Relaxed structures from a DFT study of these cases:
- bulk polar (Pca21) Hf0.5Zr0.5O2; ordered alloy, stress-free
- bulk hcp Ru; stress-free
- a shorted capacitor of polar (Pca21) Hf0.5Zr0.5O2 (111) between Ru(0001) electrodes; 6 cation planes thick, ordered alloy, hcp Ru strained to fit the film, abrupt single-domain model

They can include metastable forms, forms that only their symmetry keeps from distorting, and reference structures, such as a clean host or a free molecule. Many lattices were held, and may come from another functional. Learned potentials proposed many of the starting structures, and made any amorphous part.

A periodic stack of film and electrode (2 H, 12 Hf, 50 O, 42 Ru and 12 Zr atoms), relaxed in r2SCAN+rVV10 with its third lattice vector free:
118
Lattice="-3.4862 6.227 0 -7.2698 0 0 -0.6563 0.846 31.1144" pbc="T T T"
Hf -8.952 3.218 0.17
O -3.506 1.988 0.477
O -9.044 5.37 0.92
O -6.941 2.941 0.956
O -0.659 0.398 1.698
O -4.583 3.769 1.901
O -6.813 6.211 2.059
O -1.863 3.194 2.263
O -5.477 1.17 2.733
Hf -3.557 2.033 2.764
Zr -7.292 2.086 2.91
Zr -8.676 5.272 3.012
Hf -5.173 5.341 3.1
O -6.93 4.101 3.493
O -1.778 1.193 3.803
O -3.231 5.117 3.867
O -4.129 2.549 4.615
O -8.053 5.866 4.927
O -6.834 2.102 5.049
O -5.351 5.319 5.221
O -8.969 3.303 5.62
Hf -7.024 4.136 5.743
Zr -1.409 1.167 5.94
Zr -3.519 4.201 5.853
Hf -5.171 1.246 6.042
O -10.413 6.215 6.436
O -3.224 1.057 6.818
O -5.253 3.312 6.764
O -7.639 4.679 7.571
O -8.038 1.778 7.851
O -3.048 4.203 7.979
O -5.347 1.209 8.161
O -5.177 5.428 8.522
Hf -10.509 6.245 8.658
Zr -7.004 6.314 8.79
Zr -4.871 3.274 8.903
Hf -8.667 3.366 8.992
O -3.115 2.105 9.404
O -8.764 5.426 9.732
O -6.711 3.257 9.753
O -7.669 0.62 10.473
O -4.175 3.983 10.757
O -6.506 6.276 10.865
O -8.823 3.321 11.122
O -5.17 1.434 11.219
Hf -3.252 2.084 11.62
Zr -6.968 2.225 11.647
Zr -8.343 5.384 11.852
Hf -4.829 5.522 11.891
O -6.476 4.255 12.359
O -1.452 1.369 12.685
O -10.189 5.613 12.734
O -3.974 0.382 13.264
O -3.886 2.981 13.35
O -6.395 2.124 13.718
O -8.526 4.04 13.881
O -4.955 5.511 14.203
Hf -6.524 4.137 14.463
Zr -3.129 4.393 14.571
Zr -0.886 1.321 14.694
Hf -4.641 1.409 14.802
O -2.719 1.82 15.543
O -9.877 6.506 15.514
O -4.868 3.406 15.645
O -7.369 5.625 15.751
O -7.431 2.821 15.875
H -8.253 5.217 15.887
H -9.36 4.116 16.273
Ru -2.858 1.718 17.702
Ru -4.936 3.506 17.737
Ru -5.625 0.759 17.769
Ru -7.565 2.632 17.819
Ru -6.99 5.313 17.831
Ru -4.344 6.159 17.805
Ru -9.614 4.379 17.876
Ru -4.467 1.994 19.744
Ru -7.096 1.105 19.817
Ru -1.87 2.876 19.818
Ru -6.491 3.777 19.802
Ru -3.92 4.666 19.837
Ru -8.532 5.573 19.834
Ru -5.909 6.465 19.784
Ru -5.53 0.832 21.916
Ru -2.932 1.707 21.911
Ru -7.573 2.603 21.914
Ru -4.956 3.475 21.913
Ru -9.614 4.379 21.914
Ru -6.979 5.272 21.914
Ru -4.382 6.161 21.919
Ru -4.457 1.989 24.05
Ru -6.512 3.766 24.039
Ru -7.098 1.09 24.053
Ru -1.874 2.883 24.057
Ru -3.89 4.666 24.065
Ru -8.55 5.536 24.058
Ru -5.919 6.446 24.072
Ru -5.522 0.818 26.131
Ru -7.582 2.597 26.131
Ru -4.958 3.483 26.134
Ru -2.928 1.695 26.194
Ru -9.629 4.356 26.183
Ru -6.97 5.25 26.16
Ru -4.377 6.153 26.215
Ru -6.484 3.766 28.128
Ru -8.519 5.521 28.135
Ru -6.995 1.187 28.167
Ru -4.467 1.968 28.16
Ru -1.848 2.821 28.198
Ru -3.935 4.655 28.247
Ru -5.991 6.405 28.283
O -8.477 5.29 30.092
O -1.725 2.463 30.231
O -6.289 1.901 30.275
O -3.944 5.022 30.34
O -6.121 6.177 30.623
Hf -4.19 7.027 30.983
Zr -5.847 4.023 31.05
Zr -8.003 7.035 31.078

A periodic stack of film and electrode (2 H, 12 Hf, 50 O, 42 Ru and 12 Zr atoms), relaxed in r2SCAN+rVV10 with its third lattice vector free:
118
Lattice="-3.4862 6.227 0 -7.2698 0 0 -0.7421 -1.575 31.4646" pbc="T T T"
Hf -8.992 3.212 0.09
O -3.388 1.98 0.495
O -8.874 5.277 0.848
O -7.031 2.983 0.86
O -0.543 0.369 1.667
O -4.629 3.656 2.029
O -3.321 0.041 2.136
O -9.145 3.201 2.24
O -5.469 1.157 2.759
Hf -3.513 2.027 2.784
Zr -7.249 2.126 2.819
Zr -8.665 5.272 2.939
Hf -5.144 5.351 3.03
O -6.944 4.119 3.475
O -1.669 1.216 3.78
O -3.206 5.076 3.862
O -4.042 2.481 4.672
O -8.085 5.826 4.957
O -6.795 2.134 5.056
O -5.339 5.324 5.162
O -8.944 3.288 5.691
Hf -7 4.148 5.701
Zr -3.481 4.221 5.806
Zr -1.387 1.172 5.888
Hf -5.144 1.242 6.008
O -6.945 0.006 6.44
O -5.198 3.347 6.747
O -3.19 0.984 6.83
O -7.555 4.625 7.606
O -8.064 1.738 7.898
O -3.017 4.24 8.001
O -5.335 1.22 8.139
O -5.159 5.417 8.615
Hf -7.005 0.038 8.655
Zr -3.483 0.103 8.763
Zr -4.872 3.297 8.845
Hf -8.625 3.372 8.954
O -3.147 2.122 9.394
O -8.702 5.461 9.713
O -6.676 3.129 9.792
O -7.584 0.537 10.553
O -4.247 3.904 10.8
O -3.017 0.101 10.952
O -8.807 3.351 11.105
O -5.16 1.299 11.565
Hf -3.219 2.158 11.574
Zr -6.985 2.208 11.7
Zr -8.342 5.402 11.81
Hf -4.825 5.477 11.937
O -6.579 4.229 12.384
O -1.48 1.355 12.667
O -10.149 5.338 12.769
O -3.9 2.808 13.356
O -4.153 -0.195 13.763
O -6.567 2.196 13.866
O -5.001 5.511 14.137
O -8.601 3.534 14.424
Hf -6.699 4.273 14.542
Zr -8.314 1.31 14.747
Zr -3.211 4.279 14.686
Hf -4.861 1.38 14.767
O -6.506 0.144 15.355
O -2.943 1.695 15.452
O -5.023 3.398 15.5
Ru -5.919 0.416 17.412
Ru -1.168 -0.399 17.541
Ru -3.12 1.383 17.475
Ru -7.855 2.328 17.523
Ru -5.241 3.224 17.521
Ru -7.304 4.926 17.493
Ru -9.838 4.067 17.578
Ru -2.727 -0.124 19.546
Ru -7.366 0.793 19.54
Ru -4.766 1.655 19.495
Ru -9.397 2.546 19.57
Ru -6.805 3.465 19.574
Ru -4.157 4.337 19.572
Ru -8.816 5.238 19.572
Ru -3.213 1.37 21.633
Ru -5.242 3.138 21.65
Ru -1.167 -0.394 21.651
Ru -5.825 0.499 21.657
Ru -7.848 2.264 21.661
Ru -9.883 4.046 21.667
Ru -7.276 4.941 21.656
Ru -5.336 -1.017 23.798
Ru -2.726 -0.107 23.784
Ru -7.385 0.765 23.803
Ru -4.732 1.657 23.788
Ru -9.436 2.53 23.78
Ru -6.795 3.441 23.791
Ru -4.178 4.33 23.771
Ru -3.756 -1.263 25.907
Ru -1.213 -0.416 25.932
Ru -5.817 0.49 25.881
Ru -7.875 2.27 25.88
Ru -5.234 3.151 25.867
Ru -9.91 4.026 25.885
Ru -3.192 1.34 25.966
Ru -5.406 -1.001 27.881
Ru -7.322 0.806 27.887
Ru -4.801 1.726 27.922
Ru -9.418 2.553 27.947
Ru -6.755 3.378 27.932
Ru -4.08 4.336 27.904
Ru -2.611 -0.057 28.186
H -6.996 -0.884 29.004
O -3.926 -1.281 29.18
O -6.418 1.891 29.424
H -7.89 2.435 29.895
O -8.775 2.837 30.058
O -1.903 0.023 30.342
O -4.081 2.691 30.757
O -6.325 -0.41 30.932
Hf -0.815 -1.533 31.226
Zr -4.567 -1.554 31.406
O -6.287 3.721 31.365
Zr -5.864 1.612 31.459
